Relaxed structures: amorphous Al65Zr28Sc7 oxide

A learned potential made each cell by melting and quenching, and DFT then relaxed it at 0 K.

A cell of the glass, with its volume free (Al25O64Sc3Zr11), relaxed in r2SCAN+rVV10:
103
Lattice="10.5966 0 0 0 10.5966 0 0 0 10.5966" pbc="T T T"
O 0.077 2.93 0.127
O 8.203 1.071 0.196
Al 3.103 7.951 0.332
O 2.524 1.585 0.421
Zr 6.038 7.386 0.376
O 5.203 1.417 0.677
O 7.616 6.026 0.792
O 10.058 8.08 0.811
O 4.505 8.888 0.789
O 6.821 9.312 0.938
O 10.555 0.659 0.96
O 1.733 9.192 0.974
Zr 8.743 9.84 0.995
Al 9.297 2.149 1.126
O 8.498 3.777 1.116
O 3.134 4.266 1.55
O 0.27 5.31 1.453
Al 5.366 10.373 1.484
Al 9.063 5.362 1.69
O 2.446 7.037 1.774
Al 0.859 7.863 1.892
Sc 1.771 0.412 2.109
Zr 4.189 2.53 2.27
O 5.415 6.609 2.281
O 3.839 0.369 2.411
O 5.944 3.606 2.581
O 8.593 1.521 2.689
Al 1.536 4.331 2.661
O 2.192 2.528 2.963
O 8.576 9.356 3.006
O 6.117 0.428 3.131
O 8.694 5.872 3.317
Zr 3.705 6.984 3.41
Zr 6.535 5.484 3.533
O 0.235 8.129 3.47
O 0.238 0.501 3.626
O 0.084 3.769 3.665
Zr 7.006 2.194 3.809
Al 9.127 0.187 3.927
O 2.177 5.436 3.913
O 2.45 0.031 4.285
O 4.795 8.559 4.287
O 4.809 2.259 4.454
Zr 8.991 7.811 4.495
Zr 4.466 10.585 4.477
Sc 1.068 2.174 4.594
O 4.75 5.647 4.629
O 7.034 7.277 4.55
O 7.496 3.98 4.69
O 2.36 7.84 4.729
Sc 9.402 4.594 5.019
Zr 1.048 9.465 5.059
O 8.371 1.25 5.193
Al 1.548 6.366 5.269
O 9.58 9.529 5.336
O 10.391 6.412 5.432
Al 6.09 8.303 5.711
O 2.404 3.076 6
Al 4.213 2.716 6.149
O 5.73 10.001 6.122
O 0.62 0.814 6.207
O 10.263 3.08 6.156
O 3.798 0.889 6.332
Al 4.279 5.833 6.351
Al 9.541 1.462 6.521
O 2.597 6.227 6.761
O 5.434 7.03 6.831
O 7.638 8.278 6.838
O 1.75 9.2 6.946
O 4.611 4.298 7.027
O 8.291 5.676 6.988
Al 1.137 3.361 7.203
O 5.648 2.228 7.293
Al 5.321 0.497 7.495
Zr 2.179 0.397 7.575
O 0.629 4.946 7.637
Al 6.935 6.621 7.751
Al 9.711 5.791 7.944
O 9.12 1.414 8.139
Al 1.71 6.373 8.34
O 0.06 7.224 8.333
Al 5.685 3.702 8.409
Al 7.662 9.172 8.378
O 6.736 0.073 8.541
O 1.53 2.281 8.507
O 3.996 0.515 8.769
O 6.469 5.291 8.934
Al 7.745 1.426 9.152
O 6.855 7.796 9.155
O 1.088 10.573 9.248
O 7.093 3.035 9.378
O 2.234 7.76 9.399
O 9.038 9.391 9.455
O 9.396 5.092 9.565
O 4.309 3.48 9.677
Zr 0.402 8.77 9.651
O 1.903 5.164 9.753
Al 3.989 1.715 10.034
Al 0.959 1.532 10.115
Al 7.723 4.554 10.138
Al 0.331 4.609 10.377
O 4.257 6.466 10.44
Al 3.49 4.867 10.514

A cell of the glass, with its volume free (Al25O62Sc3Zr10), relaxed in r2SCAN+rVV10:
100
Lattice="10.432 0 0 0 10.432 0 0 0 10.432" pbc="T T T"
O 0.32 8.737 0.225
O 7.706 9.961 0.228
O 3.299 5.84 0.344
O 2.833 2.344 0.622
Al 3.441 4.054 0.686
O 8.186 6.956 0.78
Al 1.967 8.933 0.929
O 5.403 7.812 0.961
O 10.015 3.368 1.058
O 7.717 1.833 1.231
O 0.668 6.363 1.151
Zr 5.918 9.656 1.371
O 4.64 0.845 1.522
Zr 9.375 5.345 1.5
Zr 9.161 9.199 1.465
Al 6.456 3.022 1.564
O 4.996 4.005 1.607
O 9.999 0.467 1.724
Zr 6.035 6.035 1.73
O 7.494 4.499 1.797
Al 2.314 6.158 1.831
Al 9.309 2.01 1.906
Al 2.975 1.339 2.007
O 2.306 4.4 2.044
O 2.735 7.871 2.113
O 2.091 10.29 2.068
O 7.506 9.523 2.718
O 4.524 6.252 3.059
O 0.099 8.537 3.142
O 2.989 2.334 3.4
O 6.233 2.448 3.356
O 9.469 5.949 3.515
O 6.985 6.958 3.528
O 9.095 2.366 3.632
Al 3.709 7.818 3.632
Al 1.295 9.761 3.613
O 5.016 9.111 3.728
Al 2.374 4.185 3.764
O 1.941 6.099 3.795
Al 4.594 2.613 4.007
Al 0.404 6.986 3.955
O 0.856 0.71 4.449
Al 7.549 1.878 4.386
O 0.878 3.756 4.602
O 2.563 8.916 4.578
Zr 6.969 8.886 4.6
Al 0.121 2.171 4.654
O 4.012 4.184 4.653
Al 4.971 5.668 4.704
Al 8.11 6.141 4.76
O 7.887 0.294 5.09
O 4.656 1.421 5.294
O 6.551 5.27 5.316
O 4.08 7.028 5.354
O 8.364 7.746 5.638
O 0.481 7.311 5.672
Zr 3.977 9.888 5.824
O 7.571 2.592 5.98
O 8.893 4.951 5.978
Al 0.071 4.307 6.128
O 5.896 9.364 6.33
O 10.261 2.45 6.452
Al 7.216 4.211 6.579
Zr 2.399 6.952 6.573
O 2.272 0.009 6.818
Al 4.513 2.267 6.83
Al 9.822 8.194 6.796
Zr 8.599 1.028 7.018
O 1.354 5.131 6.978
O 9.813 9.959 7.012
O 2.861 2.81 7.067
O 5.548 3.585 7.243
O 3.747 8.541 7.516
Sc 1.416 1.563 7.688
O 4.681 0.807 7.793
O 1.204 8.075 7.907
Al 2.575 4.246 8.138
O 3.37 5.897 8.062
Al 5.875 9.636 8.161
O 7.239 0.402 8.309
O 7.361 4.761 8.257
O 9.236 7.447 8.317
Al 2.405 9.365 8.378
O 6.254 7.892 8.63
O 1.172 3.364 8.916
Al 5.766 4.05 8.992
O 9.042 2.093 9.072
Zr 7.651 6.558 9.181
O 2.314 0.498 9.272
O 3.962 3.649 9.332
Sc 4.342 7.126 9.496
Sc 0.42 7.052 9.553
Al 10.048 3.47 9.688
Zr 4.152 1.352 9.801
O 9.576 5.215 9.754
O 5.203 10.012 9.844
Al 7.617 1.251 9.9
O 2.786 8.421 9.913
O 6.17 2.505 9.954
O 5.867 5.586 10.023

A cell of the glass, with its volume free (Al24O61Sc2Zr11), relaxed in r2SCAN+rVV10:
98
Lattice="10.3442 0 0 0 10.3442 0 0 0 10.3442" pbc="T T T"
O 7.199 6.049 0.127
Al 3.115 8.223 0.233
O 2.335 4.915 0.689
Zr 3.424 3.012 0.828
O 5.03 4.596 0.778
O 6.806 8.626 0.881
O 0.305 0.701 0.999
Sc 0.233 5.581 1.001
Zr 0.16 8.982 0.992
Al 6.794 4.522 1.087
O 9.419 7.263 1.458
Al 6.649 1.697 1.564
Al 7.654 7.135 1.571
O 2.059 8.764 1.63
O 3.887 7.178 1.74
O 4.982 1.977 1.878
O 2.56 1.65 1.982
O 7.515 3.146 1.982
Al 3.068 5.675 2.136
Al 6.38 9.264 2.466
O 7.116 5.661 2.553
O 4.686 9.51 2.631
O 7.184 0.493 2.749
O 9.841 4.757 2.722
O 3.49 4.152 2.908
O 1.602 6.235 2.91
Al 3.254 8.48 2.941
O 9.955 9.782 3.024
Zr 1.057 1.02 3.099
Al 8.722 3.528 3.169
O 7.443 8.105 3.214
Sc 4.176 0.919 3.466
O 9.53 2.003 3.52
Al 8.666 0.443 3.741
O 2.386 9.924 3.837
Al 0.216 5.897 3.888
Al 6.962 5.563 4.329
O 2.321 2.232 4.502
O 10.08 7.511 4.5
O 3.279 7.76 4.607
O 8.072 4.216 4.674
O 5.274 5.335 4.715
Al 8.433 8.158 4.681
O 5.319 2.333 4.765
Zr 3.847 3.649 4.794
O 5.226 10.179 5.058
O 8.181 9.871 5.187
O 0.647 0.544 5.441
O 0.219 4.91 5.369
Al 4.184 6.506 5.432
Zr 1.276 8.836 5.437
O 7.531 6.848 5.491
O 8.28 1.979 5.947
O 3.044 5.237 5.902
Al 9.197 3.65 6.012
Zr 6.365 1.119 6.211
Al 1.711 1.834 6.203
Al 4.475 9.141 6.236
O 5.16 7.527 6.445
Al 1.416 5.504 6.502
O 2.809 9.558 6.667
O 3.287 2.414 6.815
O 0.284 2.728 6.76
O 1.368 7.222 6.791
O 10.069 9.08 6.858
Zr 9.508 0.693 7.091
Al 6.886 6.951 7.18
O 8.841 4.171 7.627
O 5.076 10.162 7.623
O 5.969 2.458 7.746
O 7.557 0.397 7.899
O 6.412 5.382 7.86
O 8.58 6.77 8.034
O 1.176 0.837 8.144
O 1.226 4.942 8.119
Al 4.296 2.922 8.158
Zr 10.288 7.722 8.386
Zr 3.091 0.058 8.587
Al 0 3.682 8.646
O 6.282 7.785 8.657
O 3.839 4.494 8.783
O 9.284 1.963 8.939
Al 8.059 5.132 8.915
Al 7.41 2.154 8.971
Al 2.365 5.564 9.34
Zr 5.301 5.903 9.443
O 3.547 6.92 9.396
Zr 6.286 9.582 9.397
O 3.822 1.839 9.484
O 1.885 9.15 9.542
O 9.533 9.168 9.568
Al 0.447 1.398 9.76
O 7.152 3.716 9.781
O 1.238 2.931 9.852
O 9.554 4.766 9.92
O 1.04 6.854 9.951
O 4.352 9.453 10.045
O 6.882 1.074 10.31

A cell of the glass, with its volume free (Al25O62Sc3Zr10), relaxed in r2SCAN+rVV10:
100
Lattice="10.4665 0 0 0 10.4665 0 0 0 10.4665" pbc="T T T"
O 3.926 7.26 0.239
O 8.33 0.384 0.643
O 2.405 9.955 0.64
O 7.61 3.241 0.785
O 5.633 4.851 0.763
Al 1.443 1.051 0.869
Al 4.046 0.512 0.999
O 2.96 1.933 1.108
Zr 3.669 3.956 1.051
O 0.231 3.393 1.275
O 9.482 7.292 1.335
O 5.77 1.291 1.379
Sc 9.041 2.176 1.73
O 6.198 7.715 1.889
Al 5.989 6.003 2.099
Zr 3.893 7.954 2.067
O 0.311 0.982 2.171
Al 6.514 3.403 2.243
O 2.313 4.554 2.423
Sc 8.04 8.355 2.43
O 4.295 10.024 2.472
Al 0.182 7.332 2.696
O 4.789 3.481 2.832
O 4.362 6.11 2.784
O 1.946 7.642 2.771
O 7.193 4.969 2.881
Al 6.221 0.701 3.005
Al 0.691 3.987 2.984
O 9.966 8.942 3.109
O 7.385 2.071 3.152
O 10.433 5.638 3.173
O 9.409 3.479 3.475
O 7.222 9.837 3.578
Al 0.295 10.398 3.565
Al 8.739 5.311 3.732
O 8.382 7.095 3.94
O 1.906 9.937 4.13
Zr 3.472 4.643 4.196
Al 3.727 10.283 4.22
O 5.126 0.994 4.319
O 1.544 3.163 4.388
O 4.042 8.485 4.426
O 9.467 0.661 4.551
Al 2.127 8.06 4.568
Zr 8.61 2.526 5.077
Al 8.14 10.058 5.076
O 5.125 5.351 5.231
O 2.661 6.321 5.179
O 0.422 7.584 5.221
O 6.798 3.326 5.575
O 8.766 5.266 5.573
Al 9.155 7.184 5.597
O 3.277 0.802 5.782
Al 1.993 2.249 5.867
O 3.535 3.31 5.874
O 7.426 0.919 6.04
Sc 4.473 7.081 6.003
Zr 5.197 2.064 6.051
O 8.208 8.683 6.174
O 2.486 8.548 6.361
O 0.841 0.808 6.52
Al 6.402 4.85 6.499
O 9.796 2.925 6.599
Al 2.194 10.226 6.718
O 6.361 6.621 6.855
Zr 1.343 6.908 7.063
O 1.223 4.969 7.292
O 9.692 6.875 7.357
O 5.439 0.648 7.459
O 5.282 3.81 7.561
O 1.956 2.536 7.701
Zr 9.593 4.736 7.656
Al 7.395 0.801 7.822
O 3.551 6.129 7.769
Al 0.172 1.852 7.925
O 7.573 4.588 8.04
Zr 7.188 8.004 7.996
Zr 3.188 4.048 8.136
O 9.152 0.824 8.163
O 4.922 8.38 8.152
O 2.749 10.24 8.404
Al 4.499 10.078 8.487
O 1.942 7.848 8.905
O 10.19 3.231 9.027
Al 3.655 7.361 9.023
O 7.326 9.855 8.962
O 6.881 1.87 9.158
Zr 6.425 3.772 9.528
O 10.166 5.668 9.631
O 7.826 7.169 9.562
Al 1.523 9.467 9.597
O 4.416 3.238 9.708
O 10.189 8.849 9.66
Al 9.332 10.404 9.676
O 0.587 0.724 9.785
O 2.244 4.467 10
Al 9.508 7.213 10.076
O 4.994 10.333 10.118
Al 0.502 4.238 10.232
Al 6.658 0.584 10.398

A cell of the glass, with its volume free (Al24O61Sc2Zr11), relaxed in r2SCAN+rVV10:
98
Lattice="10.3561 0 0 0 10.3561 0 0 0 10.3561" pbc="T T T"
O 1.869 6.927 0.03
O 6.311 9.569 0.03
O 1.365 9.488 0.05
Al 0.179 0.372 0.155
Al 8.571 5.701 0.226
O 8.019 7.381 0.178
Al 3.546 3.121 0.278
O 3.177 1.472 0.398
O 3.995 9.245 0.634
O 8.948 10.276 0.863
Al 7.618 1.198 1.281
O 0.876 1.163 1.581
O 6.366 2.808 1.557
Zr 5.105 5.943 1.635
Al 5.491 9.292 1.639
Zr 2.816 0.213 1.849
O 3.878 4.032 1.793
Al 1.646 7.367 1.786
O 10.101 7.673 1.784
O 8.589 5.269 1.899
Zr 8.389 8.642 2.039
O 8.783 2.277 2.148
O 3.413 6.717 2.311
O 6.096 7.694 2.269
O 6.794 0.014 2.366
O 1.06 5.825 2.567
O 4.136 1.537 2.945
Al 5.053 3.071 2.941
Al 9.72 6.26 2.934
O 1.858 8.739 2.93
O 5.959 4.761 3.103
O 4.43 9.541 3.103
Zr 7.835 3.763 3.245
Zr 10.334 1.584 3.319
Zr 2.575 5.007 3.651
O 9.368 10.069 3.666
O 1.252 3.191 3.832
O 8.482 7.44 3.763
Al 5.341 0.585 4.036
O 1.738 0.679 4.065
O 6.403 2.195 4.108
O 9.418 5.069 4.221
Zr 4.84 7.837 4.324
O 3.983 3.572 4.48
O 9.058 2.654 4.738
O 3.861 6.105 4.741
O 6.211 9.455 4.824
Zr 1.546 9.143 4.89
Zr 8.126 9.735 5.244
Zr 2.727 2.112 5.278
Al 0.084 3.907 5.307
O 7.293 4.371 5.274
O 6.202 6.734 5.341
O 1.531 5.06 5.397
O 0.558 7.524 5.39
O 4.323 0.828 5.558
Sc 5.294 4.792 5.632
Zr 8.16 6.266 5.566
O 3.423 8.679 5.591
Al 7.457 2.651 5.946
O 0.843 2.545 6.285
O 7.616 0.891 6.406
O 8.451 8.128 6.414
O 10.11 10.147 6.432
Al 0.926 6.282 6.603
O 2.177 0.353 6.713
O 9.758 5.241 6.739
O 5.924 2.986 6.8
Al 3.754 9.937 6.888
O 3.312 2.9 7.249
Al 0.711 1.109 7.252
O 8.527 3.012 7.489
O 4.619 5.382 7.503
Al 9.685 8.762 7.479
O 7.437 5.863 7.663
Al 4.833 2.147 7.827
O 1.926 5.653 7.893
Al 3.216 4.473 8.034
O 0.661 7.822 8.014
O 4.849 0.395 8.133
Al 8.69 4.642 8.156
Sc 8.359 1.175 8.31
Al 5.848 6.238 8.414
O 3.328 8.809 8.355
O 5.885 8.011 8.518
O 8.567 9.45 8.627
O 0.027 1.14 8.884
Al 1.891 8.319 9.234
Al 4.766 9.343 9.328
O 4.932 3.053 9.432
Al 7.327 8.533 9.411
O 9.93 5.295 9.494
Al 1.311 5.491 9.547
O 2.5 4.177 9.707
O 7.667 4.433 9.748
O 7.392 1.701 9.915
O 5.418 5.811 10.101
Al 6.525 3.206 10.181

A cell of the glass, with its volume free (Al25O64Sc3Zr11), relaxed in r2SCAN+rVV10:
103
Lattice="10.5565 0 0 0 10.5565 0 0 0 10.5565" pbc="T T T"
Zr 1.121 0.842 0.019
O 6.341 4.398 0.053
Zr 5.831 2.427 0.335
O 8.376 8.952 0.457
O 3.727 2.908 0.659
Al 8.609 1.355 1.026
Al 7.03 5.706 0.953
O 3.619 8.434 0.979
Al 4.434 10.285 1.01
O 10.27 4.941 1.117
O 5.408 6.521 1.242
Al 10.019 8.393 1.152
O 0.464 9.838 1.153
O 2.619 5.155 1.319
O 5.825 9.289 1.36
O 2.792 0.442 1.506
O 7.644 2.784 1.679
O 10.055 2.128 1.83
O 0.856 7.428 1.768
O 5.275 1.191 1.884
Al 7.449 9.144 1.945
Al 1.069 5.719 2.012
Al 9.116 3.861 2.136
Al 4.185 5.414 2.069
Sc 2.051 9.035 2.265
O 7.995 0.251 2.407
O 7.962 5.382 2.412
Al 4.964 8.069 2.472
Zr 3.442 2.202 2.632
O 4.899 3.966 2.783
O 9.079 8.453 2.816
O 3.924 6.698 3.238
O 6.653 7.99 3.155
O 1.743 2.53 3.413
Al 0.069 2.006 3.536
O 4.133 9.279 3.484
Sc 6.485 1.391 3.56
O 0.529 0.113 3.724
O 9.898 3.804 3.73
O 1.201 5.607 3.757
Zr 7.976 6.747 4.013
O 1.936 8.272 4.225
Zr 9.04 10.044 4.276
O 4.387 1.603 4.354
Al 2.62 6.396 4.465
O 9.269 1.514 4.678
O 6.976 2.924 4.751
Zr 5.448 4.288 4.795
O 7.092 0.073 4.93
O 3.427 4.818 4.91
Al 10.514 4.926 4.972
O 6.544 5.88 5.002
Al 1.236 9.7 5.014
O 9.698 6.508 5.15
Al 3.683 8.762 5.138
O 8.083 8.404 5.515
O 10.3 9.326 5.77
O 2.725 10.182 5.764
Al 3.465 1.243 5.9
Al 8.385 2.508 5.912
O 3.14 7.162 6.019
Al 6.721 9.372 6.086
O 9.115 4.125 6.241
O 5.084 8.87 6.235
Al 2.807 3.893 6.265
O 1.116 4.729 6.321
O 2.125 2.283 6.391
O 4.629 3.254 6.354
Al 9.665 7.773 6.443
O 4.608 0.81 7.21
O 9.682 1.769 7.297
O 7.226 1.989 7.257
Al 5.522 2.283 7.482
O 0.697 7.658 7.485
Al 8.41 5.106 7.58
O 8.643 6.881 7.643
Sc 0.359 3.261 7.691
O 6.702 4.914 7.745
Zr 2.401 6.566 7.846
O 6.928 9.774 7.843
O 3.006 4.567 7.888
O 9.331 9.406 8.334
Zr 4.789 9.604 8.323
Zr 8.457 0.74 8.495
O 9.598 4.54 8.782
O 3.402 8.083 8.801
Al 0.37 8.797 8.816
O 5.068 3.036 8.997
Al 5.607 4.744 9.02
O 1.423 10.139 9.147
Zr 7.925 8.051 9.224
O 5.877 8.04 9.422
O 1.382 2.687 9.472
O 1.335 5.66 9.51
O 4.245 5.751 9.585
O 4.642 0.244 9.895
Zr 2.708 4.14 9.912
Al 10.095 5.743 10.016
O 10.241 7.628 10.005
O 9.685 1.029 10.133
O 7.283 1.234 10.168
O 8.161 6.301 10.32
Al 4.431 7.399 10.262
